Relaxed structures from a DFT study of these cases:
- Pt in place of one Ti atom 1.0 Å below the Si-terminated C54-TiSi2(111) surface; axes a < b < c
- Pt in place of one Ti atom 1.8 Å below the Si-terminated C54-TiSi2(111) surface; axes a < b < c
- Pt in place of one Ti atom 4.7 Å below the Si-terminated C54-TiSi2(111) surface; axes a < b < c

They can include metastable forms, forms that only their symmetry keeps from distorting, and reference structures, such as a clean host or a free molecule. Many lattices were held, and may come from another functional. Learned potentials proposed many of the starting structures, and made any amorphous part.

A slab (1 Pt, 36 Si and 17 Ti atoms), relaxed in rev-vdW-DF2 with the first 15 atoms held:
54
Lattice="7.6399 0 0 -3.5942 8.9087 0 0 0 24.4" pbc="T T F"
Si 1.923 2.756 5.5
Si -1.822 5.725 5.5
Si 2.073 8.695 5.5
Si 4.988 2.775 6.434
Si 1.243 5.744 6.434
Si -2.502 8.714 6.434
Ti 3.425 0.784 6.756
Ti -0.319 3.754 6.756
Ti 3.576 6.724 6.756
Ti 6.49 0.804 7.689
Ti 2.746 3.773 7.689
Ti -0.999 6.743 7.689
Si 1.183 1.783 8.011
Si 5.079 4.752 8.011
Si 1.334 7.722 8.011
Si 4.26 1.833 8.928
Si 0.52 4.802 8.92
Si 4.409 7.771 8.929
Si -1.101 2.865 9.205
Si 2.791 5.832 9.206
Si -0.948 8.803 9.216
Si 1.953 2.862 10.125
Si -1.798 5.831 10.141
Si 2.096 8.796 10.133
Ti 0.393 0.873 10.51
Ti 4.281 3.842 10.502
Ti 0.536 6.801 10.516
Ti 3.447 0.891 11.44
Ti -0.304 3.894 11.406
Ti 3.583 6.83 11.421
Si 5.807 1.823 11.719
Si 2.037 4.815 11.718
Si -1.736 7.8 11.715
Si 1.266 1.992 12.608
Si 5.1 4.926 12.69
Si 1.411 7.822 12.724
Si 7.217 0.016 12.864
Si 3.515 2.915 12.995
Si -0.232 5.893 13.022
Si -1.162 3.139 13.647
Si 2.837 5.938 13.762
Si -0.822 8.797 13.762
Ti 5.037 1.001 14.295
Ti 1.266 3.945 14.333
Ti -2.438 6.865 14.417
Pt 0.556 0.948 14.928
Ti 4.403 3.945 15.137
Ti 0.667 6.966 15.155
Si 2.794 2.078 15.533
Si 2.995 8.087 15.504
Si -0.871 5.032 15.582
Si -0.977 2.65 15.953
Si 2.904 5.79 16.132
Si -0.892 8.752 16.187

A slab (1 Pt, 36 Si and 17 Ti atoms), relaxed in rev-vdW-DF2 with the first 15 atoms held:
54
Lattice="7.6399 0 0 -3.5942 8.9087 0 0 0 24.4" pbc="T T F"
Si 1.923 2.756 5.5
Si -1.822 5.725 5.5
Si 2.073 8.695 5.5
Si 4.988 2.775 6.434
Si 1.243 5.744 6.434
Si -2.502 8.714 6.434
Ti 3.425 0.784 6.756
Ti -0.319 3.754 6.756
Ti 3.576 6.724 6.756
Ti 6.49 0.804 7.689
Ti 2.746 3.773 7.689
Ti -0.999 6.743 7.689
Si 1.183 1.783 8.011
Si 5.079 4.752 8.011
Si 1.334 7.722 8.011
Si 4.252 1.83 8.925
Si 0.516 4.801 8.925
Si 4.414 7.768 8.93
Si -1.094 2.872 9.199
Si 2.79 5.829 9.215
Si -0.953 8.797 9.205
Si 1.94 2.858 10.134
Si -1.803 5.823 10.148
Si 2.106 8.784 10.153
Ti 0.406 0.859 10.512
Ti 4.279 3.83 10.521
Ti 0.531 6.801 10.501
Ti 3.423 0.921 11.397
Ti -0.311 3.862 11.448
Ti 3.59 6.86 11.425
Si 5.795 1.877 11.61
Si 2.04 4.814 11.732
Si -1.677 7.773 11.746
Si 1.256 1.908 12.729
Si 5.167 4.848 12.739
Si 1.416 7.756 12.682
Si 3.472 3.022 12.963
Si -0.236 5.9 13.019
Si 3.765 8.842 12.989
Si 2.833 5.969 13.738
Si 2.677 0.018 13.804
Si -1.071 2.966 13.802
Pt 5.036 0.955 13.927
Ti -2.472 6.901 14.347
Ti 1.317 3.951 14.383
Ti 0.545 1.042 15.149
Ti 0.689 7.039 15.141
Ti 4.471 3.976 15.161
Si -0.905 5.187 15.541
Si 2.941 2.015 15.553
Si 2.936 8.167 15.588
Si 2.827 5.735 16.068
Si -0.829 2.944 16.208
Si -1.12 8.566 16.185

A slab (1 Pt, 36 Si and 17 Ti atoms), relaxed in rev-vdW-DF2 with the first 15 atoms held:
54
Lattice="7.6399 0 0 -3.5942 8.9087 0 0 0 24.4" pbc="T T F"
Si 1.923 2.756 5.5
Si -1.822 5.725 5.5
Si 2.073 8.695 5.5
Si 4.988 2.775 6.434
Si 1.243 5.744 6.434
Si -2.502 8.714 6.434
Ti 3.425 0.784 6.756
Ti -0.319 3.754 6.756
Ti 3.576 6.724 6.756
Ti 6.49 0.804 7.689
Ti 2.746 3.773 7.689
Ti -0.999 6.743 7.689
Si 1.183 1.783 8.011
Si 5.079 4.752 8.011
Si 1.334 7.722 8.011
Si 4.255 1.833 8.927
Si 0.507 4.796 8.935
Si 4.413 7.764 8.929
Si -1.103 2.854 9.224
Si 2.788 5.83 9.213
Si -0.949 8.791 9.211
Si 1.948 2.862 10.136
Si -1.803 5.838 10.147
Si 2.1 8.797 10.135
Ti 0.404 0.861 10.514
Ti 4.289 3.844 10.512
Ti 0.544 6.804 10.516
Ti 3.437 0.906 11.395
Ti -0.316 3.866 11.433
Ti 3.567 6.869 11.415
Si 5.786 1.833 11.707
Si 2.048 4.796 11.735
Si -1.721 7.778 11.76
Si 1.283 1.918 12.715
Si 5.168 4.876 12.721
Si 1.374 7.946 12.75
Si 7.304 0.004 12.978
Si 3.537 2.967 12.967
Si -0.202 5.916 12.97
Si 2.852 5.923 13.734
Si -0.773 8.877 13.734
Si -1.081 2.854 13.807
Ti 1.303 3.928 14.34
Ti -2.453 6.924 14.357
Ti 0.505 1.027 15.17
Ti 4.424 3.979 15.17
Ti 0.64 6.955 15.15
Si -0.935 5.054 15.442
Si 2.87 8.104 15.388
Si 2.789 2.114 15.533
Pt 4.949 1.037 15.851
Si 2.797 5.731 16.091
Si -0.971 8.696 16.137
Si -1.053 2.775 16.245

A slab (1 Pt, 36 Si and 17 Ti atoms), relaxed in rev-vdW-DF2 with the first 15 atoms held:
54
Lattice="7.6399 0 0 -3.5942 8.9087 0 0 0 24.4" pbc="T T F"
Si 1.923 2.756 5.5
Si -1.822 5.725 5.5
Si 2.073 8.695 5.5
Si 4.988 2.775 6.434
Si 1.243 5.744 6.434
Si -2.502 8.714 6.434
Ti 3.425 0.784 6.756
Ti -0.319 3.754 6.756
Ti 3.576 6.724 6.756
Ti 6.49 0.804 7.689
Ti 2.746 3.773 7.689
Ti -0.999 6.743 7.689
Si 1.183 1.783 8.011
Si 5.079 4.752 8.011
Si 1.334 7.722 8.011
Si 4.294 1.897 8.836
Si 0.512 4.814 8.913
Si 4.432 7.755 8.94
Si -0.984 8.842 9.125
Si -1.093 2.851 9.221
Si 2.799 5.823 9.215
Si 1.89 2.937 10.091
Si -1.787 5.845 10.132
Si 2.168 8.737 10.104
Ti 0.363 0.882 10.484
Ti 4.284 3.84 10.508
Ti 0.563 6.794 10.532
Pt 3.431 0.894 11.297
Ti -0.294 3.882 11.406
Ti 3.628 6.838 11.412
Si 5.818 1.799 11.744
Si 2.076 4.783 11.75
Si -1.644 7.732 11.798
Si 1.167 1.942 12.696
Si 5.193 4.861 12.71
Si 1.511 7.738 12.778
Si 3.518 2.976 12.931
Si -0.206 5.922 12.982
Si 3.703 8.875 12.958
Si -1.031 3.006 13.734
Si 2.919 5.896 13.765
Si -0.782 8.884 13.865
Ti -2.377 6.932 14.307
Ti 5.141 0.958 14.371
Ti 1.367 3.896 14.355
Ti 0.561 0.981 15.106
Ti 4.451 3.954 15.108
Ti 0.692 6.964 15.152
Si 2.901 1.988 15.403
Si -0.883 5.078 15.519
Si 3.036 7.998 15.51
Si -0.994 2.733 16.081
Si 2.841 5.656 16.12
Si -1.009 8.559 16.244
